Relaxed structures from a DFT study of the 180° domain wall on (010) in polar orthorhombic (Pca21) Hf0.929La0.036Ta0.036O2

They can include metastable forms and reference structures, such as a clean host or a free molecule. Learned potentials proposed many of the starting structures, and made any amorphous part.

The alloy with the wall at one place (Hf52La2O112Ta2), relaxed in r2SCAN+rVV10:
168
Lattice="5.0612 5.2446 0.0027 -5.0612 5.2446 -0.0027 0.0191 0.0004 35.2374" pbc="T T T"
O -1.235 1.365 0.179
O -3.779 6.485 0.152
O 1.296 6.491 0.192
O -1.237 6.632 0.23
Hf 0.019 2.825 1.127
Hf -2.462 5.052 1.139
Hf 2.592 5.065 1.11
Hf 0.113 8.05 1.149
O 1.874 3.289 1.799
O -3.02 3.204 2.031
O -0.591 4.571 2.126
O -0.662 9.711 2.192
O -3.196 5.762 2.823
O -0.514 1.943 2.889
O -0.255 7.14 2.885
O 2.08 5.787 2.954
Hf 2.646 7.681 3.846
La -2.402 7.802 3.758
Hf 0.106 0.17 3.892
Hf 0.145 5.411 3.89
O -1.151 3.846 4.837
O -3.648 3.97 4.81
O 1.322 4.12 5.026
O -1.053 9.223 4.993
O -1.161 1.29 5.263
O -1.061 6.426 5.327
O 1.424 6.664 5.26
O -3.741 6.52 5.375
Hf 0.121 2.797 6.226
Hf -2.405 5.072 6.19
Hf 0.154 8.035 6.221
Hf 2.683 5.12 6.251
O -3.106 3.325 7.229
O 1.965 3.32 7.268
O -0.603 4.516 7.279
O -0.575 9.779 7.319
O -0.551 1.927 7.962
O -3.043 5.921 7.988
O 1.977 5.945 7.977
O -0.525 7.175 7.969
Hf -2.374 2.467 8.895
Hf -4.879 5.422 8.907
Hf 0.157 5.411 8.903
Hf -2.351 7.694 8.896
O -1.121 3.838 9.926
O -3.641 4.026 9.921
O -1.114 9.08 9.938
O 1.419 4.035 9.969
O -1.086 1.227 10.31
O -1.072 6.453 10.319
O -3.602 6.665 10.343
O 1.454 6.672 10.311
Hf 0.149 2.785 11.237
Hf -2.356 5.078 11.241
Hf 2.71 5.108 11.239
Hf 0.165 8.038 11.245
O -3.079 3.35 12.284
O -0.517 4.549 12.255
O -0.517 9.815 12.252
O 2.048 3.292 12.352
O 1.965 5.951 12.944
O -0.539 1.93 12.952
O -3.006 5.982 12.997
O -0.616 7.203 12.981
Hf 0.172 0.173 13.917
Hf 0.159 5.406 13.937
Ta -2.372 7.691 13.937
Hf 2.697 7.691 13.941
O -1.094 3.834 14.894
O -3.65 4.044 14.905
O 1.454 3.991 14.857
O -1.138 9.027 14.86
O -3.601 6.711 15.237
O -1.085 1.19 15.297
O -1.13 6.475 15.279
O 1.421 6.623 15.299
Hf 0.153 2.789 16.286
Hf -2.361 5.053 16.278
Hf 2.693 5.059 16.28
Hf 0.171 8.03 16.28
O -3.007 3.259 17.173
O 1.996 3.301 17.215
O -0.507 4.567 17.208
O -0.519 9.795 17.213
O -3.09 5.925 17.932
O -0.537 1.927 17.975
O 1.985 5.904 17.979
O -0.548 7.171 17.959
Hf -2.425 7.684 18.948
Hf 2.654 7.668 18.947
Hf 0.121 0.158 18.985
Hf 0.112 5.423 18.963
O 1.354 9.086 19.728
O -1.189 3.984 19.848
O 1.339 3.877 19.873
O -1.205 9.214 19.868
O -1.174 6.504 20.304
O -3.692 6.628 20.276
O 1.357 6.623 20.317
O -1.172 1.239 20.351
Hf 0.061 8.05 21.233
Hf 0.051 2.814 21.262
Hf -2.431 5.043 21.252
Hf 2.543 5.065 21.272
O -4.287 4.583 21.924
O 0.615 4.665 22.149
O -1.82 3.3 22.254
O -1.749 8.647 22.309
O 0.784 2.105 22.948
O -1.897 5.927 23.01
O 2.915 5.98 23.006
O 0.572 7.334 23.078
La -0.003 0.061 23.895
Hf 0.01 5.425 23.957
Hf -2.518 7.703 24.008
Hf 2.5 7.699 24.026
O 1.234 3.889 24.933
O -1.26 4.027 24.954
O 3.699 3.895 25.116
O 1.323 8.985 25.207
O -1.349 1.443 25.445
O 1.23 6.428 25.366
O -1.243 6.577 25.371
O -3.727 6.585 25.511
Hf -0.006 2.797 26.316
Hf -2.502 5.082 26.348
Hf 2.502 5.071 26.359
Hf -0.046 7.958 26.382
O -1.813 3.35 27.38
O 0.711 4.524 27.365
O -1.845 8.551 27.409
O 0.637 9.837 27.459
O -1.805 5.956 28.048
O 0.758 7.144 28.045
O 0.617 1.9 28.116
O 3.297 5.912 28.093
Ta -0.007 0.183 29.041
Hf -2.556 7.691 29.041
Hf 2.549 7.715 29.047
Hf -0.001 5.416 29.053
O 1.274 3.832 30.013
O -1.275 4.044 30.013
O 3.829 4.096 29.989
O 1.238 9.119 29.965
O -1.244 1.404 30.391
O -3.834 6.398 30.352
O 1.269 6.492 30.409
O -1.282 6.676 30.405
Hf -0.012 2.817 31.395
Hf -2.527 5.08 31.402
Hf 2.52 5.09 31.394
Hf -0.001 8.057 31.388
O -1.863 3.302 32.323
O 3.207 3.317 32.322
O -4.365 4.565 32.33
O 0.637 4.61 32.287
O 0.719 1.943 33.045
O -1.834 5.943 33.089
O 3.242 5.944 33.074
O 0.707 7.209 33.087
Hf 0.054 0.185 34.064
Hf 0.036 5.448 34.058
Hf -2.491 7.713 34.095
Hf 2.577 7.69 34.079
O 1.316 4.028 34.838
O -1.202 3.885 34.96
O -3.729 3.991 34.989
O -1.185 9.146 34.981

The alloy with the wall at one place (Hf52La2O112Ta2), relaxed in r2SCAN+rVV10:
168
Lattice="5.0612 5.2446 -0.0028 -5.0612 5.2446 0.0026 -0.0185 -0.0004 35.2388" pbc="T T T"
O -1.294 1.388 0.155
O -3.811 6.485 0.217
O 1.247 6.5 0.171
O -1.281 6.619 0.171
Hf 0.026 2.817 1.129
Hf 2.506 5.04 1.118
Hf -2.466 5.066 1.134
Hf 0.014 8.046 1.097
O 4.365 4.583 1.783
O -0.539 4.665 2.015
O 1.896 3.3 2.121
O -3.234 3.4 2.174
O -0.705 2.107 2.815
O 1.975 5.927 2.873
O -2.839 5.98 2.867
O -0.497 7.332 2.942
La -4.982 5.305 3.762
Hf 0.067 5.423 3.823
Hf -2.424 7.698 3.892
Hf 2.595 7.703 3.871
O -1.157 3.888 4.798
O 1.337 4.026 4.821
O -3.622 3.894 4.979
O -1.246 8.984 5.072
O -1.153 6.427 5.231
O 1.32 6.576 5.236
O -3.636 6.687 5.314
O -1.258 1.34 5.379
Hf 0.083 2.797 6.182
Hf -2.426 5.069 6.223
Hf 2.581 5.083 6.213
Hf 0.124 7.957 6.247
O 1.889 3.351 7.247
O -0.635 4.523 7.23
O -3.135 3.303 7.272
O -0.556 9.838 7.316
O 1.885 5.955 7.912
O -0.682 7.143 7.909
O -0.537 1.9 7.982
O -3.221 5.911 7.954
Ta 0.082 0.182 8.906
Hf 0.081 5.415 8.917
Hf -2.473 7.71 8.909
Hf 2.634 7.695 8.91
O -3.747 4.095 9.843
O -1.166 9.116 9.818
O -1.192 3.833 9.888
O 1.349 4.041 9.889
O 3.912 6.404 10.217
O 1.322 1.403 10.26
O -1.191 6.481 10.274
O 1.36 6.674 10.267
Hf 0.095 2.817 11.265
Hf -2.452 5.094 11.262
Hf 2.615 5.072 11.264
Hf 0.074 8.053 11.25
O -0.577 9.837 12.149
O -3.129 3.312 12.175
O 1.942 3.302 12.201
O -0.603 4.576 12.197
O -0.648 1.949 12.929
O 1.899 5.936 12.935
O -0.62 7.2 12.936
O -3.149 5.945 12.955
Hf 0.04 0.197 13.918
Hf 0.026 5.43 13.935
Hf 2.552 7.691 13.924
Hf -2.483 7.707 13.981
O 3.805 4.03 14.711
O -1.276 3.986 14.848
O 1.257 9.128 14.821
O 1.245 3.897 14.85
O 1.274 1.382 15.332
O -1.242 6.479 15.269
O 3.805 6.493 15.282
O 1.278 6.61 15.284
Hf -0.075 2.803 16.25
Hf -2.56 5.047 16.242
Hf 2.511 5.067 16.212
Hf 0.021 8.069 16.232
O -1.838 8.529 16.902
O -2.002 3.201 17.133
O 0.63 9.813 17.227
O 0.7 4.466 17.29
O -1.829 5.757 17.929
O 0.295 1.893 17.987
O 0.552 7.185 17.994
O 3.023 5.785 18.051
La 2.442 2.555 18.862
Hf 2.455 7.678 18.945
Hf -0.104 0.165 18.994
Hf -0.067 5.411 18.994
O -1.373 3.966 19.913
O 1.192 9.088 19.938
O 1.093 3.976 20.098
O 3.78 4.118 20.129
O 1.101 1.18 20.43
O 1.202 6.532 20.365
O 3.677 6.662 20.36
O -1.28 6.518 20.482
Hf -0.112 2.788 21.324
Hf -2.615 5.07 21.293
Hf -0.081 8.039 21.328
Hf 2.418 5.118 21.354
O -1.914 3.323 22.333
O 3.138 3.317 22.372
O 0.617 4.532 22.42
O 0.644 9.758 22.381
O 0.566 1.928 23.072
O -1.977 5.919 23.091
O 3.126 5.943 23.074
O 0.592 7.168 23.064
Hf -0.117 0.164 24.006
Hf -0.142 5.42 24.012
Hf -2.67 7.691 24.004
Hf 2.414 7.71 23.995
O 1.154 3.833 25.043
O -1.38 4.024 25.025
O 1.16 9.08 25.029
O 3.683 4.033 25.074
O 1.113 1.206 25.423
O 1.127 6.47 25.412
O -1.418 6.662 25.449
O 3.649 6.67 25.411
Hf -0.125 2.792 26.348
Hf -2.665 5.076 26.344
Hf 2.391 5.106 26.342
Hf -0.109 8.027 26.34
O 0.555 4.57 27.35
O -1.94 3.349 27.39
O 0.559 9.79 27.359
O 3.051 3.288 27.453
O 3.138 5.95 28.04
O 0.656 1.955 28.083
O -2.018 5.979 28.1
O 0.576 7.172 28.056
Hf -0.118 0.164 29.038
Hf -0.135 5.412 29.023
Ta -2.65 7.69 29.045
Hf 2.401 7.688 29.038
O 3.652 3.992 29.95
O 1.175 3.78 29.956
O -1.376 4.04 30.02
O 1.138 9.077 30.006
O -1.42 6.702 30.342
O 1.17 1.228 30.386
O 1.123 6.432 30.397
O 3.68 6.631 30.398
Hf -0.123 2.779 31.387
Hf -2.666 5.05 31.387
Hf 2.412 5.059 31.381
Hf -0.124 8.038 31.387
O -1.972 3.288 32.322
O 3.063 3.271 32.276
O 0.559 4.552 32.303
O 0.545 9.808 32.321
O 0.574 1.921 33.078
O -1.924 5.916 33.054
O 3.108 5.91 33.059
O 0.589 7.173 33.063
Hf -2.613 7.668 34.044
Hf -0.091 0.159 34.101
Hf -0.065 5.419 34.055
Hf 2.461 7.681 34.059
O -1.298 9.08 34.838
O -1.279 3.88 34.972
O -3.801 3.97 34.975
O 1.249 3.981 34.95

The alloy with the wall at one place (Hf52La2O112Ta2), relaxed in r2SCAN+rVV10:
168
Lattice="5.0612 5.2446 0 -5.0612 5.2446 0 -0.0371 -0.001 35.2387" pbc="T T T"
O -1.298 1.39 0.155
O -3.815 6.486 0.215
O 1.243 6.502 0.171
O -1.285 6.62 0.172
Hf 0.021 2.819 1.128
Hf 2.501 5.041 1.118
Hf -2.47 5.067 1.135
Hf 0.009 8.047 1.097
O 4.362 4.586 1.785
O -0.542 4.668 2.014
O 1.893 3.3 2.12
O -3.237 3.399 2.172
O -0.711 2.111 2.817
O 1.97 5.925 2.88
O -2.843 5.978 2.87
O -0.502 7.334 2.944
La -4.994 5.309 3.758
Hf 0.057 5.427 3.824
Hf -2.434 7.698 3.891
Hf 2.585 7.702 3.874
O -1.171 3.895 4.791
O 1.324 4.022 4.817
O -3.637 3.892 4.968
O -1.259 8.991 5.061
O -1.163 6.437 5.238
O 1.311 6.57 5.245
O -3.646 6.68 5.316
O -1.267 1.346 5.384
Hf 0.074 2.803 6.176
Hf -2.435 5.063 6.217
Hf 2.573 5.082 6.216
Hf 0.115 7.966 6.243
O -3.1 3.278 7.235
O 1.907 3.331 7.223
O -0.61 4.543 7.201
O -0.527 9.852 7.288
O 1.904 5.933 7.949
O -0.663 7.168 7.936
O -0.536 1.911 8.003
O -3.209 5.887 7.978
Ta 0.038 0.201 8.906
Hf 0.051 5.422 8.916
Hf -2.508 7.688 8.902
Hf 2.588 7.702 8.924
O 1.275 3.873 9.848
O -1.263 3.995 9.839
O 3.822 4.041 9.787
O 1.234 9.172 9.788
O 3.868 6.453 10.248
O 1.274 1.356 10.265
O -1.232 6.504 10.28
O 1.314 6.649 10.284
Hf 0.004 2.818 11.241
Hf -2.531 5.077 11.226
Hf 2.526 5.062 11.226
Hf -0.008 8.06 11.224
O -1.901 8.523 12.116
O -1.883 3.292 12.151
O -4.406 4.58 12.155
O 0.648 4.588 12.162
O 0.66 1.965 12.936
O -1.89 5.924 12.93
O 3.199 5.947 12.898
O 0.652 7.197 12.922
Hf 0.01 0.187 13.907
Hf -0.02 5.426 13.918
Hf -2.528 7.709 13.928
Hf 2.517 7.684 13.902
O 3.805 4.011 14.706
O -1.274 3.992 14.843
O 1.265 9.121 14.823
O 1.251 3.885 14.854
O -1.251 6.619 15.242
O -1.275 1.354 15.259
O -3.795 6.508 15.298
O 1.261 6.482 15.253
Hf -0.06 2.796 16.239
Hf -2.551 5.049 16.239
Hf 2.525 5.067 16.215
Hf 0.033 8.053 16.218
O -1.767 8.581 16.955
O -1.956 3.216 17.146
O -4.379 4.552 17.241
O 0.745 4.448 17.303
O -1.778 5.781 17.895
O 0.344 1.869 17.953
O 3.057 5.813 18.038
O 0.597 7.17 17.971
Hf 2.47 7.686 18.942
La -2.609 7.797 18.864
Hf -0.089 0.157 18.981
Hf -0.044 5.412 18.988
O -1.361 3.977 19.909
O 1.201 9.085 19.944
O 1.105 3.973 20.101
O 3.79 4.123 20.126
O 1.109 1.174 20.422
O -1.371 1.425 20.355
O 1.214 6.53 20.359
O -1.268 6.521 20.475
Hf -0.103 2.79 21.323
Hf -2.604 5.072 21.291
Hf -0.071 8.041 21.326
Hf 2.43 5.121 21.351
O -1.901 3.326 22.332
O 3.152 3.321 22.371
O 0.631 4.533 22.42
O 0.657 9.758 22.385
O 0.58 1.928 23.067
O -1.965 5.923 23.087
O 3.139 5.948 23.072
O 0.604 7.169 23.061
Hf -0.108 0.165 24.003
Hf -0.133 5.421 24.009
Hf -2.661 7.695 23.999
Hf 2.423 7.713 23.995
O 1.163 3.833 25.042
O -1.372 4.028 25.023
O 1.168 9.08 25.031
O 3.691 4.037 25.073
O 1.119 1.207 25.421
O -1.407 1.429 25.412
O 1.133 6.471 25.41
O -1.412 6.666 25.447
Hf -0.119 2.794 26.346
Hf -2.658 5.078 26.343
Hf 2.397 5.108 26.341
Hf -0.103 8.029 26.339
O 0.562 4.572 27.349
O -1.933 3.352 27.389
O 0.566 9.791 27.362
O 3.057 3.291 27.453
O 3.143 5.953 28.042
O 0.662 1.957 28.082
O -2.013 5.981 28.099
O 0.581 7.173 28.055
Hf -0.115 0.166 29.037
Hf -0.132 5.413 29.022
Ta -2.646 7.692 29.041
Hf 2.404 7.691 29.039
O 3.654 3.995 29.95
O 1.176 3.781 29.955
O -1.375 4.043 30.019
O 1.14 9.078 30.009
O -1.419 6.705 30.342
O 1.125 6.434 30.397
O -3.89 6.475 30.385
O 3.681 6.633 30.401
Hf -0.122 2.781 31.386
Hf -2.666 5.052 31.386
Hf 2.413 5.061 31.38
Hf -0.124 8.039 31.387
O -1.973 3.29 32.322
O 3.062 3.272 32.276
O 0.558 4.554 32.303
O 0.544 9.81 32.324
O 0.571 1.923 33.078
O -1.927 5.918 33.054
O 3.105 5.912 33.062
O 0.586 7.175 33.064
Hf -2.617 7.669 34.041
Hf -0.094 0.16 34.1
Hf -0.068 5.421 34.054
Hf 2.458 7.683 34.061
O -1.322 9.082 34.836
O -1.302 3.882 34.973
O -3.824 3.97 34.975
O 1.226 3.982 34.951

The alloy with the wall at one place (Hf52La2O112Ta2), relaxed in r2SCAN+rVV10:
168
Lattice="5.0612 5.2446 0 -5.0612 5.2446 0 -0.0371 -0.001 35.2387" pbc="T T T"
O -1.244 1.387 0.15
O -3.762 6.485 0.21
O 1.297 6.501 0.167
O -1.232 6.617 0.168
Hf 0.072 2.816 1.125
Hf 2.552 5.041 1.113
Hf -2.42 5.065 1.13
Hf 0.06 8.044 1.093
O 4.412 4.584 1.78
O -0.496 4.663 2.011
O 1.941 3.3 2.116
O -3.191 3.398 2.17
O -0.665 2.107 2.812
O 2.014 5.923 2.872
O -2.801 5.976 2.864
O -0.458 7.332 2.938
La -4.949 5.303 3.755
Hf 0.101 5.423 3.819
Hf -2.39 7.695 3.885
Hf 2.63 7.701 3.869
O -1.126 3.887 4.794
O 1.367 4.024 4.816
O -3.592 3.891 4.976
O -1.216 8.982 5.064
O -1.123 6.425 5.226
O 1.35 6.575 5.23
O -3.606 6.685 5.306
O -1.228 1.337 5.374
Hf 0.11 2.794 6.177
Hf -2.399 5.069 6.219
Hf 2.608 5.082 6.208
Hf 0.15 7.953 6.243
O 1.911 3.35 7.242
O -0.615 4.517 7.228
O -3.12 3.307 7.274
O -0.542 9.833 7.317
O -3.202 5.909 7.948
O 1.9 5.954 7.904
O -0.667 7.141 7.902
O -0.521 1.898 7.975
Ta 0.101 0.179 8.901
Hf 0.096 5.415 8.911
Hf -2.456 7.711 8.902
Hf 2.652 7.69 8.905
O -1.149 9.108 9.823
O -1.182 3.825 9.888
O 1.359 4.046 9.878
O -3.739 4.099 9.852
O 1.333 1.407 10.246
O 3.926 6.388 10.211
O -1.177 6.475 10.27
O 1.371 6.685 10.254
Hf 0.102 2.808 11.263
Hf -2.442 5.095 11.257
Hf 2.615 5.073 11.26
Hf 0.076 8.046 11.254
O -3.153 3.331 12.198
O 1.941 3.298 12.18
O -0.609 4.565 12.206
O -0.626 9.798 12.206
O -0.668 1.918 12.896
O -3.17 5.953 12.922
O 1.87 5.963 12.9
O -0.641 7.196 12.937
Hf 0.052 0.175 13.934
Hf 0.028 5.435 13.934
Hf 2.572 7.689 13.918
Hf -2.491 7.714 13.961
O 1.294 4.02 14.737
O -1.232 3.87 14.838
O -3.755 4 14.869
O -1.214 9.127 14.886
O 1.284 1.375 15.256
O -1.229 6.509 15.322
O 3.836 6.478 15.266
O 1.313 6.605 15.282
Hf -0.002 2.81 16.236
Hf 2.568 5.066 16.243
Hf -2.477 5.05 16.264
Hf 0.098 8.044 16.265
O 1.808 3.32 16.968
O -3.068 3.216 17.158
O -0.635 4.566 17.234
O -0.717 9.69 17.33
O -3.255 5.772 17.929
O -0.598 1.94 17.989
O -0.292 7.118 17.992
O 2.028 5.792 18.079
La -2.407 7.802 18.88
Hf 0.037 0.215 19.004
Hf 0.084 5.384 19.01
Hf 2.559 7.676 18.969
O -1.267 3.965 19.907
O 1.295 9.107 19.934
O 1.23 3.976 20.083
O 3.919 4.139 20.142
O -1.249 1.341 20.38
O 1.335 6.632 20.4
O -1.122 6.424 20.471
O -3.809 6.532 20.471
Hf 0.003 2.797 21.325
Hf -2.514 5.069 21.288
Hf 0.033 8.055 21.336
Hf 2.536 5.122 21.352
O -1.835 3.311 22.319
O -1.847 8.548 22.35
O -4.332 4.528 22.378
O 0.699 4.545 22.399
O 0.636 1.944 23.094
O -1.893 5.918 23.091
O 3.202 5.932 23.094
O 0.668 7.183 23.084
Hf -0.027 0.17 24.013
Hf -0.051 5.423 24.008
Hf -2.581 7.692 23.999
Hf 2.505 7.711 23.998
O 1.242 3.84 25.035
O -1.292 4.023 25.018
O 1.249 9.086 25.028
O 3.77 4.029 25.066
O -1.323 1.423 25.419
O -3.857 6.456 25.427
O 1.216 6.474 25.416
O -1.329 6.659 25.446
Hf -0.038 2.796 26.344
Hf -2.578 5.075 26.341
Hf 2.476 5.105 26.338
Hf -0.023 8.027 26.335
O 0.635 4.573 27.345
O -1.859 3.348 27.386
O 3.128 3.287 27.448
O 0.638 9.791 27.358
O 3.21 5.95 28.043
O 0.73 1.956 28.081
O -1.944 5.979 28.098
O 0.649 7.173 28.055
Hf -0.046 0.164 29.034
Hf -0.063 5.412 29.02
Ta -2.577 7.691 29.038
Hf 2.474 7.69 29.037
O 3.72 3.991 29.945
O 1.243 3.78 29.951
O -1.308 4.04 30.015
O 1.206 9.077 30.005
O -1.352 6.701 30.339
O -1.313 1.385 30.399
O 1.192 6.434 30.395
O -3.823 6.474 30.382
Hf -0.058 2.78 31.381
Hf -2.601 5.049 31.381
Hf 2.477 5.058 31.375
Hf -0.06 8.038 31.382
O -1.912 3.287 32.317
O 0.62 4.553 32.298
O -1.938 8.513 32.27
O 0.605 9.809 32.319
O 0.628 1.921 33.074
O -1.87 5.915 33.051
O 3.163 5.91 33.059
O 0.643 7.173 33.06
Hf -2.56 7.667 34.036
Hf -0.038 0.158 34.096
Hf -0.012 5.418 34.05
Hf 2.514 7.681 34.056
O -1.266 9.079 34.83
O 1.28 3.979 34.947
O -1.248 3.879 34.969
O -3.77 3.968 34.971

The alloy with the wall at one place (Hf52La2O112Ta2), relaxed in r2SCAN+rVV10:
168
Lattice="5.0612 5.2446 0 -5.0612 5.2446 0 -0.0371 -0.001 35.2387" pbc="T T T"
O -1.229 1.387 0.15
O -3.747 6.486 0.209
O 1.312 6.501 0.167
O -1.216 6.616 0.168
Hf 0.086 2.815 1.126
Hf 2.566 5.041 1.115
Hf -2.407 5.065 1.131
Hf 0.074 8.044 1.094
O -0.634 9.83 1.779
O -0.484 4.664 2.011
O 1.954 3.3 2.116
O -3.179 3.398 2.17
O -0.654 2.108 2.813
O 2.026 5.923 2.874
O -2.791 5.976 2.864
O -0.448 7.333 2.939
La -4.941 5.303 3.757
Hf 0.109 5.423 3.82
Hf -2.382 7.695 3.886
Hf 2.639 7.702 3.87
O -1.119 3.888 4.795
O 1.375 4.024 4.817
O -3.584 3.892 4.977
O -1.21 8.982 5.066
O -1.116 6.424 5.227
O 1.357 6.576 5.231
O -3.599 6.687 5.307
O -1.221 1.336 5.374
Hf 0.115 2.794 6.179
Hf -2.395 5.07 6.222
Hf 2.613 5.082 6.21
Hf 0.155 7.953 6.245
O 1.913 3.352 7.244
O -0.613 4.517 7.23
O -3.118 3.309 7.277
O -0.54 9.833 7.319
O -3.201 5.91 7.95
O 1.9 5.956 7.905
O -0.667 7.141 7.903
O -0.52 1.899 7.977
Ta 0.102 0.18 8.903
Hf 0.097 5.416 8.913
Hf -2.455 7.712 8.904
Hf 2.653 7.691 8.908
O -1.148 9.109 9.826
O -1.182 3.826 9.892
O 1.359 4.048 9.881
O -3.739 4.1 9.856
O 1.332 1.408 10.248
O 3.926 6.388 10.214
O -1.178 6.476 10.273
O 1.37 6.686 10.256
Hf 0.1 2.808 11.266
Hf -2.444 5.096 11.26
Hf 2.614 5.075 11.264
Hf 0.075 8.046 11.258
O -3.157 3.333 12.202
O 1.938 3.3 12.184
O -0.615 4.564 12.212
O -0.629 9.799 12.211
O -0.672 1.92 12.899
O -3.175 5.954 12.925
O 1.867 5.965 12.903
O -0.645 7.196 12.939
Hf 0.049 0.175 13.938
Hf 0.025 5.435 13.938
Hf 2.568 7.691 13.922
Hf -2.495 7.716 13.964
O 1.29 4.023 14.743
O -1.234 3.868 14.853
O -3.758 4.003 14.877
O -1.218 9.125 14.89
O 1.279 1.381 15.259
O -1.235 6.503 15.323
O 3.83 6.477 15.268
O 1.307 6.611 15.284
Hf -0.01 2.804 16.247
Hf 2.561 5.07 16.246
Hf -2.485 5.05 16.271
Hf 0.086 8.043 16.273
O 1.789 3.335 16.981
O -3.09 3.221 17.18
O -0.663 4.551 17.27
O -0.731 9.694 17.334
O -3.278 5.782 17.919
O -0.595 1.925 17.998
O -0.337 7.117 17.984
O 2.01 5.813 18.067
La -2.451 7.796 18.895
Hf 0.045 0.169 19.016
Hf 0.088 5.405 19.013
Hf 2.589 7.683 18.975
O -3.707 3.973 19.935
O -1.207 3.846 19.964
O 1.266 4.12 20.144
O -1.108 9.224 20.126
O -1.216 1.29 20.393
O 1.366 6.664 20.39
O -1.113 6.427 20.461
O -3.797 6.513 20.504
Hf 0.067 2.796 21.348
Hf -2.464 5.069 21.319
Hf 2.624 5.117 21.378
Hf 0.096 8.039 21.354
O -3.136 3.306 22.333
O 1.943 3.291 22.349
O -0.634 4.532 22.38
O -0.614 9.794 22.433
O -0.603 1.945 23.108
O -3.102 5.899 23.14
O 1.917 5.925 23.122
O -0.583 7.202 23.132
Hf 0.045 5.421 24.029
Hf -2.462 7.685 24.026
Hf 2.602 7.697 24.025
Hf 0.074 0.188 24.058
O -3.763 3.876 25.006
O 1.29 3.882 25
O -1.24 3.986 25.016
O 3.817 3.986 25.076
O -1.207 1.262 25.45
O -1.2 6.487 25.482
O -3.73 6.636 25.469
O 1.336 6.631 25.455
Hf 0.019 2.813 26.342
Hf -2.527 5.063 26.341
Hf 2.528 5.096 26.34
Hf 0.027 8.031 26.337
O -4.412 4.569 27.332
O 0.65 4.591 27.323
O -1.848 3.327 27.368
O -1.929 8.511 27.434
O 0.725 1.971 28.108
O 3.205 5.933 28.068
O -1.944 5.965 28.118
O 0.645 7.19 28.083
Hf -0.024 0.167 29.034
Hf -0.038 5.416 29.023
Ta -2.558 7.685 29.043
Hf 2.496 7.686 29.042
O 1.266 3.791 29.948
O 3.744 3.98 29.938
O -1.284 4.033 30.009
O 1.229 9.086 29.999
O -1.327 6.692 30.346
O -1.288 1.378 30.404
O 1.217 6.439 30.402
O -3.799 6.48 30.39
Hf -0.035 2.781 31.381
Hf -2.578 5.048 31.38
Hf 2.5 5.056 31.374
Hf -0.037 8.04 31.381
O -1.894 3.285 32.313
O -4.437 4.566 32.316
O 0.638 4.554 32.297
O -1.919 8.511 32.268
O 0.644 1.922 33.076
O -1.855 5.913 33.053
O 3.178 5.909 33.06
O 0.658 7.174 33.062
Hf -2.544 7.667 34.036
Hf -0.022 0.158 34.095
Hf 0.004 5.418 34.051
Hf 2.531 7.681 34.056
O -1.251 9.079 34.829
O 1.295 3.98 34.947
O -1.233 3.879 34.968
O -3.755 3.968 34.971
